Relaxed point defects in ZrMo2O8 (C2/c)

Each is one defect in a periodic cell, named by the atoms that it adds and removes. Nearby atoms may have rearranged, and its site needn't be the most stable one. Unless it was free, the lattice is the bulk crystal's, which may come from another functional.

N in place of one O atom (Mo16NO63Zr8, charge +3), loosely relaxed in r2SCAN:
88
Lattice="4.0007 -7.9191 -6.3207 -4.0007 -7.9191 6.3207 -11.4829 0 -0.0094" pbc="T T T"
O -0.784 -7.629 -5.365
O 1.514 -6.285 -4.907
Mo -5.195 -6.122 -4.86
Zr 2.947 -7.857 -4.791
Mo -0.255 -6.187 -4.699
O -1.218 -10.158 -4.452
O -7.07 -6.172 -4.294
O -4.673 -7.566 -4.222
O -4.491 -4.867 -3.768
O 1.296 -8.843 -3.658
O -1.735 -5.292 -3.587
O -7.415 -9.135 -3.524
O -5.795 -10.694 -2.817
O -0.069 -6.71 -2.8
O -3.035 -10.966 -2.645
O -8.886 -6.983 -2.486
Mo -7.715 -5.605 -2.546
O -8.317 -4.025 -2.55
O -8.544 -12.225 -2.119
O -2.812 -8.21 -2.123
O -0.508 -9.588 -1.823
O -6.158 -5.617 -1.76
Mo -1.478 -5.755 -1.664
Mo -1.47 -13.593 -1.601
Mo -7.171 -9.699 -1.636
Mo -7.971 -13.669 -1.525
Zr -4.684 -11.951 -1.517
Mo -2.259 -9.675 -1.53
Zr 0.959 -8.117 -1.543
Zr -4.698 -4.067 -1.526
O -3.246 -13.51 -1.437
O -3.221 -5.568 -1.355
O -8.901 -9.476 -1.311
O -0.838 -4.314 -1.108
O -6.441 -8.331 -1.036
O -0.963 -12.155 -0.907
O -0.79 -14.938 -0.48
O -6.494 -11.082 -0.537
O -0.717 -7.047 -0.523
O -6.562 -3.124 -0.505
O -9.553 -14.399 -0.39
O -3.76 -10.512 -0.383
O -3.76 -2.623 -0.366
O -8.318 -5.635 -0.31
N -9.143 -6.394 0.136
O -7.629 -13.328 0.352
O -1.997 -9.259 0.381
O -1.984 -1.37 0.393
O -4.943 -12.779 0.483
O -10.695 -8.785 0.508
O -5.043 -4.824 0.534
O -10.725 -0.8 0.529
O -10.698 -3.566 0.992
O -10.547 -11.555 1.052
O -4.956 -7.549 1.152
O -8.228 -10.266 1.337
O -2.547 -6.329 1.349
O -8.284 -2.342 1.334
Mo -3.476 -10.105 1.546
Zr -1.056 -7.821 1.545
Mo -3.464 -2.201 1.548
Zr -6.688 -11.717 1.561
Mo -9.964 -10.092 1.649
Zr -6.652 -3.695 1.583
Mo -10.023 -2.181 1.62
O -11.137 -6.254 1.745
Mo -4.276 -6.118 1.683
O -5.224 -10.245 1.82
O -2.9 -11.565 2.123
O -2.93 -3.675 2.135
O -8.267 -4.955 2.291
Mo -9.496 -6.283 2.369
O -8.924 -7.873 2.456
O -2.768 -8.795 2.661
O -11.496 -9.233 2.764
O -5.617 -5.105 2.835
O -9.741 -10.6 3.553
O -4.001 -6.578 3.602
O -6.988 -11.011 3.672
O -12.711 -7.01 3.733
O -6.884 -8.247 4.207
O -10.139 -5.662 4.189
O -4.539 -9.539 4.505
Mo -11.267 -9.719 4.663
Mo -6.285 -9.696 4.78
Zr -3.057 -8.082 4.762
O -13 -9.539 4.979
O -10.661 -8.261 5.248

N in place of one O atom (Mo16NO63Zr8, atomic moments summing to 0.7 μB), loosely relaxed in r2SCAN:
88
Lattice="4.0007 -7.9191 -6.3207 -4.0007 -7.9191 6.3207 -11.4829 0 -0.0094" pbc="T T T"
O -0.909 -7.611 -5.297
O 1.448 -6.313 -4.988
Zr 2.992 -7.761 -4.751
Mo -5.196 -6.165 -4.803
Mo -0.297 -6.167 -4.701
O -6.939 -6.319 -4.499
O -4.589 -7.617 -4.223
O 1.23 -8.813 -3.674
O -4.487 -4.86 -3.677
O -7.487 -9.223 -3.561
O -1.731 -5.256 -3.557
O -5.76 -10.571 -2.78
O -0.022 -6.626 -2.783
O -2.994 -10.981 -2.661
O -8.763 -7.007 -2.684
N -8.322 -4.228 -2.161
O -8.6 -12.194 -2.136
O -2.895 -8.228 -2.102
O -6.266 -13.514 -1.815
O -0.542 -9.527 -1.825
O -6.158 -5.666 -1.783
Mo -1.464 -13.626 -1.637
Zr -4.744 -12.035 -1.591
Mo -7.221 -9.679 -1.65
Zr 0.988 -8.068 -1.58
Mo -1.447 -5.71 -1.639
Zr -4.721 -4.107 -1.584
Mo -8.014 -13.648 -1.538
Mo -2.285 -9.682 -1.528
Mo -7.907 -5.823 -1.523
O -8.966 -9.544 -1.368
O -3.21 -13.488 -1.35
O -3.187 -5.561 -1.344
O -6.653 -8.205 -1.066
O -0.836 -4.258 -1.062
O -0.875 -12.169 -1.049
O -0.76 -14.931 -0.505
O -6.503 -10.967 -0.515
O -0.748 -7.02 -0.509
O -6.509 -3.113 -0.524
O -9.472 -14.537 -0.399
O -3.724 -10.594 -0.384
O -9.466 -6.608 -0.404
O -3.735 -2.651 -0.395
O -7.748 -13.18 0.377
O -2.007 -9.23 0.39
O -7.689 -5.329 0.411
O -2.013 -1.303 0.386
O -4.991 -12.771 0.497
O -10.723 -8.828 0.495
O -4.953 -4.843 0.517
O -10.736 -0.897 0.499
O -10.599 -11.607 0.99
O -4.882 -7.604 1.034
O -10.635 -3.658 1.039
O -8.284 -10.269 1.338
O -2.526 -6.312 1.344
O -8.287 -2.358 1.326
Mo -3.452 -10.131 1.534
Mo -9.185 -6.179 1.515
Mo -3.469 -2.203 1.526
Zr -6.744 -11.719 1.572
Mo -10.034 -10.154 1.61
Zr -12.477 -7.768 1.57
Mo -4.272 -6.16 1.633
Zr -6.746 -3.819 1.571
Mo -10.029 -2.207 1.621
O -5.198 -10.274 1.817
O -10.934 -6.331 1.809
O -5.214 -2.349 1.808
O -8.585 -7.626 2.11
O -2.864 -3.651 2.12
O -2.845 -11.573 2.153
O -2.777 -8.808 2.646
O -8.508 -4.856 2.645
O -11.519 -9.287 2.735
O -5.734 -5.266 2.77
O -9.772 -10.618 3.522
O -4.004 -6.603 3.553
O -6.99 -10.973 3.659
O -12.718 -7.038 3.658
O -6.894 -8.21 4.209
O -4.549 -9.518 4.494
Mo -11.271 -9.762 4.647
Zr -3.009 -8.07 4.742
Mo -6.291 -9.663 4.789
O -13.012 -9.561 4.954
O -10.653 -8.313 5.225

N in place of one O atom (Mo16NO63Zr8, charge +2, atomic moments summing to 0.7 μB), loosely relaxed in r2SCAN:
88
Lattice="4.0007 -7.9191 -6.3207 -4.0007 -7.9191 6.3207 -11.4829 0 -0.0094" pbc="T T T"
O -0.836 -7.578 -5.238
O 1.499 -6.258 -4.986
Zr 3.014 -7.73 -4.838
Mo -5.157 -6.11 -4.821
Mo -0.248 -6.112 -4.679
O -6.888 -6.35 -4.498
O -4.474 -7.539 -4.291
O -4.46 -4.8 -3.677
O -7.562 -9.261 -3.57
O 1.222 -8.743 -3.643
O -1.694 -5.209 -3.539
O -5.882 -10.708 -2.819
O -3.066 -10.976 -2.668
N -8.612 -6.813 -2.706
O 0.046 -6.552 -2.742
O -8.63 -5.524 -2.438
O -8.398 -11.997 -2.166
O -3.001 -8.218 -2.091
O -6.259 -13.556 -1.798
O -0.627 -9.528 -1.842
O -6.055 -5.677 -1.769
Mo -1.444 -13.606 -1.651
Mo -7.392 -9.903 -1.741
Mo -8 -13.556 -1.553
Zr -4.718 -12.069 -1.59
Mo -1.439 -5.65 -1.63
Zr -4.67 -4.005 -1.572
Mo -2.378 -9.663 -1.526
Zr 0.84 -8.106 -1.541
O -3.193 -13.484 -1.359
O -9.075 -9.615 -1.375
O -3.181 -5.517 -1.354
O -6.823 -8.252 -1.119
Mo -7.446 -6.461 -1.12
O -0.856 -12.16 -1.047
O -0.852 -4.205 -1.03
O -0.719 -14.918 -0.528
O -6.527 -10.912 -0.514
O -0.756 -7.005 -0.51
O -6.587 -3.143 -0.537
O -9.459 -14.454 -0.429
O -3.766 -10.594 -0.381
O -3.768 -2.534 -0.394
O -9.287 -6.927 -0.296
O -7.754 -13.077 0.343
O -2.068 -9.196 0.379
O -2.005 -1.271 0.39
O -4.992 -12.758 0.497
O -10.829 -8.859 0.507
O -7.556 -5.544 0.506
O -4.928 -4.762 0.515
O -10.701 -0.871 0.499
O -10.695 -3.649 0.937
O -4.926 -7.512 0.976
O -10.621 -11.58 1.113
O -8.296 -10.23 1.336
O -2.527 -6.275 1.327
O -8.329 -2.402 1.334
Mo -3.473 -10.098 1.544
Mo -3.49 -2.12 1.54
Zr -6.746 -11.682 1.61
Zr -1.025 -7.76 1.577
Mo -9.215 -6.297 1.602
Mo -4.264 -6.105 1.62
Zr -6.723 -3.775 1.581
Mo -10.073 -2.246 1.584
Mo -10.037 -10.106 1.66
O -5.223 -10.211 1.807
O -10.963 -6.279 1.762
O -5.242 -2.308 1.823
O -2.869 -3.563 2.119
O -2.883 -11.542 2.163
O -8.781 -7.736 2.352
O -8.516 -4.915 2.62
O -2.755 -8.776 2.652
O -11.458 -9.156 2.807
O -5.711 -5.205 2.768
O -4.003 -6.587 3.53
O -9.751 -10.541 3.572
O -12.717 -6.918 3.644
O -6.973 -10.925 3.678
O -6.811 -8.148 4.185
O -4.512 -9.499 4.512
Mo -11.205 -9.649 4.71
Zr -14.46 -8.034 4.724
Mo -6.255 -9.607 4.792
O -12.962 -9.561 4.933
O -10.632 -8.229 5.387

N in place of one O atom (Mo32NO127Zr16, charge -1), relaxed in r2SCAN:
176
Lattice="-11.4829 -7.9191 -0.0094 11.4829 -7.9191 0.0094 -8.0014 0 12.6414" pbc="T T T"
O -2.026 -9.23 0.379
O -7.752 -5.267 0.375
O 3.719 -5.267 0.39
O -2.022 -1.303 0.388
O 0.751 -8.828 0.509
O -4.987 -4.863 0.496
O 6.472 -4.856 0.498
O 0.752 -0.901 0.505
O 0.872 -11.608 1.003
O -4.889 -7.618 1.038
O 6.561 -7.626 1.036
O 0.85 -3.666 1.038
O -2.579 -14.226 1.308
O -8.289 -10.268 1.329
O 3.194 -10.269 1.348
O -2.537 -6.32 1.339
Mo -3.48 -10.126 1.518
Mo -9.202 -6.167 1.521
Mo 2.27 -6.171 1.53
Mo -3.467 -2.218 1.52
Zr -1.024 -15.664 1.611
Zr -6.759 -11.72 1.568
Zr 4.737 -11.72 1.585
Mo 1.442 -10.158 1.628
Zr -1.005 -7.788 1.581
Mo -4.281 -6.166 1.622
Mo 7.166 -6.175 1.624
Mo 1.446 -2.21 1.625
O 0.537 -14.227 1.829
O -5.226 -10.269 1.806
O 6.27 -10.269 1.816
O 0.526 -6.321 1.822
O -2.879 -11.576 2.106
O -8.603 -7.625 2.098
O 2.879 -7.619 2.115
O -2.866 -3.673 2.108
O -2.784 -8.821 2.642
O -8.471 -4.862 2.628
O -2.782 -0.912 2.639
O -0.052 -9.297 2.74
O 2.969 -4.864 2.656
O -5.723 -5.26 2.763
O 5.722 -5.255 2.765
O -0.001 -1.323 2.765
O -4.055 -14.542 3.525
O -9.76 -10.59 3.535
O 1.709 -10.615 3.532
O -4.007 -6.618 3.54
O -1.307 -14.959 3.612
O -7.005 -10.976 3.656
O 4.514 -10.973 3.664
O -1.249 -7.043 3.664
N -0.913 -12.122 4.18
O -6.909 -8.218 4.203
O 4.599 -8.215 4.216
O -1.133 -4.292 4.202
O -4.563 -9.528 4.496
O -10.135 -5.613 4.536
O 1.21 -5.605 4.513
O -4.533 -1.584 4.505
Mo -5.478 -13.631 4.677
Mo 0.197 -9.803 4.667
Mo -11.216 -9.69 4.673
Zr -3.015 -8.086 4.74
Mo -5.44 -5.702 4.684
Zr -8.746 -4.137 4.732
Zr 2.726 -4.121 4.742
Zr -2.965 -0.104 4.727
Mo -0.466 -13.613 4.756
Mo -6.305 -9.67 4.786
Mo 5.212 -9.666 4.799
Mo -0.538 -5.745 4.792
O -1.542 -9.555 4.983
O -7.175 -5.57 4.981
O 4.261 -5.564 4.985
O -1.475 -1.626 4.972
O 0.802 -8.327 5.203
O -4.874 -12.175 5.253
O -10.597 -8.251 5.262
O -4.835 -4.248 5.266
O -4.767 -14.916 5.812
O -10.508 -11.002 5.803
O 1.019 -10.982 5.849
O -4.757 -7.02 5.814
O -2.027 -14.469 5.912
O -7.748 -10.577 5.926
O 3.775 -10.576 5.947
O -1.997 -6.624 5.931
O -6.028 -9.219 6.706
O -0.27 -5.28 6.712
O -11.733 -5.238 6.724
O -5.998 -1.288 6.712
O -3.264 -8.814 6.835
O 2.489 -4.86 6.832
O -3.234 -0.882 6.825
O -8.95 -4.853 6.858
O -3.146 -11.574 7.364
O -8.876 -7.619 7.367
O 2.581 -7.617 7.357
O -3.14 -3.643 7.362
O -6.553 -14.223 7.661
O -12.275 -10.265 7.654
O -0.804 -10.256 7.67
O -6.527 -6.309 7.672
Mo -7.475 -10.121 7.844
Mo -1.731 -6.165 7.848
Mo -13.206 -6.142 7.801
Mo -7.453 -2.209 7.845
Zr -4.998 -15.665 7.897
Zr -10.752 -11.727 7.888
Zr 0.736 -11.733 7.906
Zr -5.009 -7.765 7.899
Mo -2.538 -2.188 7.945
Mo -2.546 -10.123 7.955
Mo -8.275 -6.167 7.962
Mo 3.186 -6.171 7.956
O -3.473 -14.216 8.139
O -9.219 -10.27 8.133
O -3.475 -6.303 8.138
O 2.29 -10.266 8.156
O -6.872 -11.574 8.428
O -12.601 -7.602 8.378
O -1.132 -7.615 8.443
O -6.841 -3.655 8.442
O -6.767 -8.824 8.977
O -1.029 -4.856 8.97
O -12.512 -4.849 8.975
O -6.761 -0.889 8.973
O -4.006 -9.227 9.094
O -9.73 -5.272 9.103
O 1.734 -5.269 9.091
O -3.993 -1.297 9.086
O -8.029 -14.539 9.866
O -13.756 -10.57 9.859
O -2.28 -10.573 9.873
O -8.007 -6.621 9.884
O -5.254 -14.936 9.989
O -10.996 -10.984 9.977
O 0.494 -10.979 10
O -5.249 -7.027 9.992
O -5.148 -12.177 10.526
O -10.895 -8.226 10.515
O 0.597 -8.218 10.533
O -5.151 -4.267 10.531
O -8.549 -9.537 10.819
O -14.286 -5.573 10.816
O -2.806 -5.576 10.821
O -8.54 -1.613 10.827
Mo -9.478 -13.639 11.004
Mo -15.212 -9.67 10.992
Mo -3.731 -9.678 11.009
Mo -9.466 -5.719 11.014
Zr -12.746 -4.122 11.046
Mo -4.547 -13.631 11.114
Mo -10.295 -9.678 11.104
Mo 1.196 -9.672 11.124
Zr -7.011 -8.085 11.068
Mo -4.55 -5.72 11.116
Zr -1.274 -4.117 11.059
Zr -7.011 -0.157 11.058
O -5.477 -9.539 11.3
O -11.211 -5.579 11.299
O 0.258 -5.572 11.295
O -5.472 -1.613 11.293
O -8.881 -12.18 11.583
O -14.612 -8.219 11.584
O -3.135 -8.221 11.593
O -8.868 -4.266 11.604
O -8.767 -14.93 12.133
O -14.515 -10.98 12.119
O -3.024 -10.98 12.134
O -8.765 -7.033 12.138
O -11.75 -10.577 12.237
O -6 -14.536 12.25
O -0.258 -10.579 12.251
O -6 -6.623 12.254

N in place of one O atom (Mo32NO127Zr16, charge +1), loosely relaxed in r2SCAN:
176
Lattice="-11.4829 -7.9191 -0.0094 11.4829 -7.9191 0.0094 -8.0014 0 12.6414" pbc="T T T"
O -1.994 -9.201 0.415
O -7.773 -5.219 0.363
O 3.718 -5.238 0.392
O -2.023 -1.29 0.367
O 0.78 -8.787 0.512
O -5.008 -4.853 0.469
O 6.483 -4.845 0.502
O 0.747 -0.875 0.496
O -4.9 -7.613 1.041
O 6.545 -7.624 1.007
O 0.854 -3.634 1.045
O 0.889 -11.51 1.126
O -2.592 -14.234 1.31
O -8.284 -10.24 1.333
O 3.245 -10.209 1.312
O -2.561 -6.307 1.328
Mo -3.416 -10.134 1.546
Mo -9.225 -6.124 1.501
Mo 2.269 -6.138 1.525
Mo -3.458 -2.209 1.501
Zr -1.033 -15.653 1.566
Zr -6.748 -11.697 1.565
Zr 4.74 -11.697 1.557
Mo 1.518 -10.041 1.634
Zr -1.016 -7.722 1.582
Mo 7.149 -6.183 1.614
Mo -4.31 -6.144 1.589
Mo 1.452 -2.178 1.623
O 0.514 -14.196 1.803
O -5.156 -10.289 1.833
O 6.278 -10.264 1.799
O 0.522 -6.289 1.826
O -2.779 -11.574 2.121
O -8.613 -7.568 2.092
O 2.863 -7.595 2.118
O -2.868 -3.669 2.084
O -8.51 -4.804 2.629
O -2.768 -0.908 2.634
O -2.716 -8.831 2.719
O -5.751 -5.254 2.746
O 2.955 -4.836 2.657
O -0.002 -9.229 2.801
O 5.711 -5.269 2.755
O -0.004 -1.268 2.758
O -9.761 -10.538 3.539
O 7.408 -6.656 3.529
O -4.033 -6.569 3.525
O -1.334 -14.892 3.625
O -6.984 -10.961 3.648
O 1.877 -10.383 3.606
O 4.524 -10.983 3.661
O -1.287 -6.999 3.662
O -1.076 -4.217 4.135
O -6.877 -8.209 4.196
O 4.602 -8.213 4.214
O -10.347 -5.402 4.423
N -1.362 -12.121 4.515
O -4.523 -9.485 4.474
O 1.208 -5.621 4.542
O -4.535 -1.616 4.491
O -1.415 -10.827 4.649
Mo 0.268 -9.871 4.608
Mo -5.482 -13.631 4.665
Mo -11.214 -9.613 4.664
Zr -3.063 -7.938 4.696
Mo -5.485 -5.693 4.663
Zr -8.683 -4.125 4.727
Zr 2.725 -4.085 4.742
Zr -3.014 -0.148 4.726
Mo -0.57 -13.656 4.819
Mo -6.266 -9.662 4.772
Mo 5.208 -9.666 4.797
Mo -0.548 -5.671 4.779
O -7.225 -5.607 4.964
O 4.261 -5.543 4.978
O -1.474 -1.614 4.958
O -4.856 -12.171 5.207
O -10.681 -8.108 5.216
O -4.895 -4.246 5.266
O 0.059 -8.428 5.45
O -4.756 -14.917 5.809
O 1.072 -11.012 5.787
O -10.491 -10.907 5.802
O -4.755 -7.006 5.783
O -7.716 -10.556 5.916
O 3.775 -10.594 5.933
O -2.065 -6.481 5.889
O -13.441 -6.704 5.967
O -5.965 -9.225 6.695
O -3.069 -8.854 6.654
O -11.689 -5.346 6.749
O -0.29 -5.201 6.685
O -6.012 -1.3 6.703
O -8.966 -4.886 6.815
O 2.484 -4.818 6.82
O -3.267 -0.911 6.819
O -3.168 -11.572 7.326
O 2.513 -7.583 7.305
O -8.879 -7.64 7.354
O -3.144 -3.663 7.38
O -6.583 -14.247 7.634
O -0.783 -10.336 7.594
O -12.292 -10.249 7.648
O -6.538 -6.305 7.646
Mo -7.439 -10.118 7.833
Mo -1.731 -6.111 7.824
Mo -7.451 -2.216 7.848
Zr -5.011 -15.665 7.891
Zr 0.749 -11.764 7.922
Zr -10.743 -11.676 7.888
Mo -2.524 -10.129 7.882
Zr -5.015 -7.737 7.888
Mo -13.187 -6.215 7.865
Mo -8.285 -6.189 7.948
Mo 3.155 -6.162 7.929
Mo -2.555 -2.198 7.955
O -3.456 -14.231 8.137
O -9.181 -10.26 8.141
O 2.283 -10.287 8.119
O -3.47 -6.321 8.129
O -1.092 -7.571 8.342
O -6.832 -11.569 8.412
O -6.849 -3.662 8.443
O -12.63 -7.662 8.505
O -3.956 -9.192 9.001
O -6.742 -8.802 8.956
O -12.497 -4.877 8.972
O -1.025 -4.834 8.972
O -6.772 -0.894 8.965
O -9.733 -5.286 9.088
O 1.733 -5.236 9.079
O -4.004 -1.288 9.09
O -8.052 -14.545 9.838
O -2.258 -10.569 9.816
O -13.76 -10.553 9.867
O -8.008 -6.619 9.87
O -5.271 -14.913 9.97
O 0.499 -10.981 9.969
O -10.987 -10.947 9.982
O -5.245 -7.001 9.975
O -5.145 -12.155 10.503
O 0.584 -8.216 10.51
O -5.146 -4.238 10.527
O -10.864 -8.205 10.556
O -8.521 -9.517 10.837
O -14.295 -5.552 10.803
O -2.804 -5.545 10.823
O -8.548 -1.599 10.809
Mo -3.696 -9.659 10.946
Mo -9.474 -13.615 10.987
Mo -15.213 -9.645 11
Zr -6.987 -8.059 11.043
Mo -9.461 -5.713 11.012
Zr -12.746 -4.105 11.019
Zr -7.017 -0.138 11.049
Mo -4.557 -13.609 11.095
Mo -10.266 -9.665 11.122
Mo 1.192 -9.664 11.099
Mo -4.547 -5.69 11.109
Zr -1.266 -4.09 11.067
O -5.439 -9.508 11.251
O -11.205 -5.559 11.299
O 0.267 -5.548 11.29
O -5.475 -1.589 11.294
O -3.089 -8.207 11.522
O -8.862 -12.166 11.577
O -14.624 -8.185 11.579
O -8.858 -4.258 11.584
O -8.775 -14.92 12.12
O -3.014 -10.951 12.097
O -14.494 -10.945 12.137
O -8.754 -7.009 12.149
O -6.013 -14.498 12.238
O -0.253 -10.576 12.233
O -5.995 -6.6 12.249
O -11.7 -10.576 12.27
